Relaxed surfaces of SrO (P4/mnc)

Miller indices refer to the conventional cell with roughly a = 8.2 Å, c = 20.7 Å. A slab's termination, or an adsorbate's site, needn't be the most stable one. Unless it was free, the lattice is the bulk crystal's, which may come from another functional.

A (311) slab (152 O and 152 Sr atoms), relaxed in r2SCAN with the first 131 atoms held:
304
Lattice="22.1801 0 0 9.0231 24.2012 0 0 0 25.7594" pbc="T T F"
O 12.748 22.233 10.91
O 23.377 6.146 10.971
Sr 27.89 18.248 10.968
Sr 22.203 10.458 11.131
O 26.723 22.548 11.143
O 5.861 3.907 11.317
Sr 3.572 5.233 11.312
O 8.073 17.348 11.317
O 7.237 0.058 11.44
O 9.032 4.944 11.426
O 10.823 9.736 11.398
Sr 11.727 12.167 11.437
Sr 10.36 15.989 11.362
Sr 13.534 17.052 11.413
O 14.416 19.392 11.448
Sr 15.318 21.83 11.393
Sr 8.105 2.515 11.478
Sr 9.889 7.293 11.458
O 24.594 9.59 11.476
O 12.626 14.6 11.476
Sr 29.106 21.694 11.478
Sr 11.863 20.118 11.63
O 18.905 1.788 11.731
Sr 11.396 4.027 11.729
O 7.365 8.061 11.652
Sr 13.187 8.839 11.749
Sr 23.4 13.887 11.739
O 15.908 16.131 11.729
O 17.699 20.94 11.745
O 10.496 1.626 11.763
O 12.287 6.435 11.779
Sr 4.795 8.679 11.769
O 14.098 11.283 11.754
Sr 15.008 13.727 11.76
Sr 16.8 18.539 11.78
O 9.291 20.778 11.778
Sr 18.609 23.384 11.754
Sr 16.332 2.448 11.878
O 20.83 14.505 11.856
Sr 21.269 0.872 12.03
O 15.57 7.966 12.033
O 25.782 12.976 12.033
Sr 20.09 20.051 12.03
Sr 12.878 0.736 12.116
O 13.779 3.174 12.061
Sr 14.662 5.514 12.096
Sr 17.836 6.577 12.146
Sr 16.469 10.399 12.071
O 17.373 12.83 12.11
Sr 18.306 15.273 12.051
O 19.164 17.622 12.082
O 20.959 22.508 12.068
O 20.122 5.218 12.191
Sr 24.624 17.333 12.197
O 22.334 18.659 12.191
O 1.472 0.018 12.365
Sr 5.992 12.108 12.377
Sr 22.486 4.318 12.54
O 26.999 16.42 12.538
O 15.447 0.333 12.599
Sr 19.946 12.415 12.643
O 21.334 8.585 12.722
Sr 25.824 20.694 12.719
O 2.689 3.448 12.826
Sr 7.216 15.554 12.834
O 16.951 4.487 12.934
Sr 21.45 16.544 12.911
Sr 23.684 7.709 13.036
O 28.196 19.809 13.036
O 8.237 10.931 13.137
O 22.498 11.97 13.246
Sr 12.761 23.075 13.16
Sr 26.995 24.065 13.237
O 3.853 6.833 13.35
Sr 5.242 3.003 13.428
Sr 8.387 18.925 13.353
Sr 24.882 11.1 13.531
O 9.74 15.085 13.473
O 29.393 23.199 13.534
Sr 19.195 3.31 13.694
O 23.716 15.4 13.706
Sr 7.352 8.841 13.925
O 5.066 10.2 13.88
O 11.877 20.96 13.88
Sr 9.587 22.286 13.875
Sr 6.882 0.145 14.021
O 21.586 2.442 14.039
O 7.815 2.588 13.961
Sr 8.719 5.019 14
O 9.618 7.452 14.038
Sr 10.526 9.904 13.976
O 11.408 12.244 14.01
Sr 26.098 14.545 14.041
Sr 12.31 14.682 13.955
O 13.252 17.111 14.003
Sr 14.121 19.568 14.041
O 15.047 21.997 13.989
O 4.357 0.913 14.215
Sr 8.856 12.97 14.193
Sr 1.788 1.531 14.332
Sr 10.179 1.69 14.311
O 11.09 4.135 14.317
Sr 12.001 6.579 14.323
Sr 20.393 6.739 14.302
O 12.901 8.982 14.292
Sr 13.792 11.391 14.342
O 6.283 13.63 14.341
O 14.692 13.791 14.308
Sr 15.602 16.235 14.317
O 16.512 18.679 14.326
O 24.92 18.841 14.293
Sr 17.411 21.08 14.292
O 18.302 23.488 14.342
O 17.823 7.357 14.419
Sr 22.347 19.501 14.441
O 12.562 0.818 14.596
Sr 13.461 3.251 14.634
O 22.774 5.827 14.595
Sr 15.299 8.125 14.613
O 16.156 10.474 14.645
Sr 17.083 12.902 14.593
O 17.951 15.359 14.631
Sr 27.285 17.925 14.593
O 19.795 20.227 14.624
O 14.365 5.682 14.673
Sr 18.893 17.789 14.679
Sr 20.677 22.567 14.659
Sr 23.851 23.63 14.709
Sr 21.616 10.185 14.759
O 19.327 11.51 14.754
O 26.137 22.271 14.754
Sr 4.603 5.857 7.886
Sr 10.181 12.881 7.997
O 9.045 17.594 8.063
Sr 29.876 21.812 8.077
Sr 24.33 14.064 8.175
O 6.782 5.282 8.332
O 3.551 9.497 8.278
Sr 11.27 17.226 8.254
O 19.837 1.966 8.417
O 5.425 0.765 8.496
Sr 21.973 1.175 8.577
Sr 5.663 8.955 8.635
O 26.396 13.284 8.641
Sr 25.643 17.498 8.617
O 9.725 21.153 8.555
Sr 13.02 23.265 8.64
O 8.666 11.313 8.691
Sr 9.276 4.775 8.767
O 21.098 5.337 8.868
Sr 11.139 9.463 8.919
O 12.099 12.035 8.934
Sr 6.518 12.494 8.931
O 13.887 16.822 8.861
O 2.019 0.314 9.02
Sr 5.813 3.001 8.966
O 3.483 4.223 8.987
O 10.512 14.99 8.983
Sr 14.839 19.289 9.009
O 15.72 21.534 8.988
Sr 16.557 24.166 8.972
O 8.452 2.365 9.075
Sr 23.156 4.531 9.11
O 10.319 7.206 9.071
Sr 13.015 14.447 9.072
Sr 7.764 16.047 9.098
O 11.679 3.878 9.227
Sr 12.608 6.271 9.247
Sr 19.338 9.567 9.199
Sr 14.413 11.081 9.197
Sr 16.207 15.961 9.176
O 27.594 16.671 9.164
Sr 18.038 20.9 9.201
Sr 10.782 1.527 9.255
O 13.458 8.795 9.254
O 15.299 13.607 9.321
O 17.113 18.381 9.306
O 18.965 23.181 9.292
Sr 14.151 3.026 9.414
Sr 24.07 8.175 9.417
O 21.756 8.98 9.405
Sr 26.21 21.066 9.372
O 23.789 21.529 9.4
O 18.635 15.133 9.472
O 28.56 20.334 9.454
Sr 18.508 0.636 9.643
Sr 15.976 7.777 9.569
O 16.731 10.404 9.566
O 23.114 12.79 9.589
Sr 20.778 13.752 9.6
Sr 19.343 17.571 9.614
O 20.459 19.815 9.592
Sr 21.278 22.475 9.561
O 13.07 0.558 9.705
O 16.224 1.624 9.669
O 14.854 5.483 9.693
Sr 17.58 12.658 9.665
Sr 9.017 19.225 9.747
Sr 19.712 3.828 9.842
Sr 25.453 11.339 9.825
O 24.424 15.9 9.779
O 29.962 23.473 9.841
O 4.667 7.134 9.854
Sr 22.873 19.487 10.024
O 18.386 7.684 10.123
O 5.795 10.688 10.29
O 19.854 11.736 10.269
Sr 10.236 22.693 10.327
Sr 24.32 23.776 10.296
O 22.426 2.656 10.486
Sr 26.747 14.808 10.538
O 11.319 18.015 10.527
O 25.488 19.024 10.493
Sr 20.927 6.982 10.557
Sr 6.822 5.951 10.667
Sr 2.514 1.774 10.818
O 6.888 13.992 10.788
Sr 8.341 10.175 10.873
Sr 3.053 4.948 14.983
Sr 18.32 9.537 15.065
O 7.497 17.04 15.052
Sr 28.523 21.399 15.108
Sr 16.861 5.241 15.18
O 23.965 9.274 15.151
O 21.398 17.285 15.154
O 22.848 21.682 15.219
O 18.191 1.424 15.365
Sr 22.153 13.748 15.541
Sr 20.718 0.712 15.641
Sr 4.309 8.407 15.579
O 25.383 12.759 15.748
O 8.748 20.627 15.685
O 5.384 3.686 15.843
O 19.304 4.935 15.816
Sr 9.89 15.866 15.82
Sr 23.884 17.048 15.782
O 9.835 23.673 15.828
O 6.798 7.707 15.941
Sr 5.44 11.582 15.856
Sr 11.288 20.127 16.036
O 26.451 15.882 16.108
O 2.203 2.958 16.155
Sr 22.091 3.785 16.182
O 20.876 8.105 16.247
Sr 6.645 15.032 16.222
Sr 25.375 20.227 16.204
Sr 7.585 2.692 16.403
O 10.326 9.936 16.377
O 8.744 13.86 16.426
O 12.087 14.831 16.375
O 27.751 19.474 16.356
Sr 4.22 1.754 16.501
O 8.476 4.975 16.539
Sr 23.261 7.376 16.454
Sr 9.221 7.591 16.496
Sr 12.945 17.149 16.518
O 13.774 19.719 16.483
Sr 14.862 22.018 16.457
O 6.634 0.207 16.593
Sr 11.069 12.357 16.638
O 3.407 6.522 16.719
O 21.983 11.692 16.671
O 10.381 18.076 16.672
Sr 26.576 23.807 16.731
O 9.94 1.69 16.772
O 11.726 6.56 16.82
Sr 12.57 9.087 16.825
O 13.439 11.523 16.82
Sr 14.414 13.872 16.827
O 15.273 16.37 16.772
Sr 7.891 18.694 16.788
O 17.111 21.143 16.774
Sr 10.794 4.269 16.873
Sr 5.895 5.806 16.905
Sr 16.203 18.634 16.879
O 28.779 22.988 16.936
Sr 17.984 23.593 16.882
Sr 12.175 0.827 17.031
O 14.846 8.161 16.998
Sr 24.259 10.922 16.973
O 16.719 12.981 17.018
Sr 17.782 15.231 17.02
O 13.081 3.127 17.126
O 20.033 14.399 17.053
O 18.61 17.899 17.128
O 23.301 19.424 17.053
Sr 19.369 20.23 17.061
Sr 18.631 3.193 17.187
Sr 14.122 5.874 17.158
O 4.26 10.227 17.184
Sr 19.617 11.997 17.181
O 23.192 15.295 17.167
O 20.408 22.571 17.209
O 24.016 24.154 17.248
Sr 15.91 10.55 17.266
O 20.716 2.336 17.354
O 16.232 4.176 17.359
Sr 19.006 7.507 17.365
O 18.189 9.683 17.402
Sr 21.003 16.47 17.375
Sr 8.753 22.474 17.397
Sr 25.233 14.402 17.452
Sr 22.683 21.734 17.504
Sr 15.054 2.342 17.979
